Relaxed crystal structures

BaMn2O4 (P21/c), relaxed in r2SCAN+U:
{"group": "P2_1/c", "cell": {"a": 6.032, "b": 5.487, "c": 6.146, "beta": 101.13}, "sites": [["Ba", "2a", 0, 0, 0], ["Mn", "4e", 0.4772, 0.0967, 0.7106], ["O", "4e", 0.291, 0.6646, 0.2639], ["O", "4e", 0.3236, 0.1618, 0.3551]]}

CaMn2O4 (P21/c), relaxed in r2SCAN+U:
{"group": "P2_1/c", "cell": {"a": 5.662, "b": 5.588, "c": 5.606, "beta": 102.41}, "sites": [["Ca", "2a", 0, 0, 0], ["Mn", "4e", 0.4813, 0.1131, 0.7255], ["O", "4e", 0.2999, 0.6405, 0.3232], ["O", "4e", 0.2961, 0.1369, 0.3307]]}
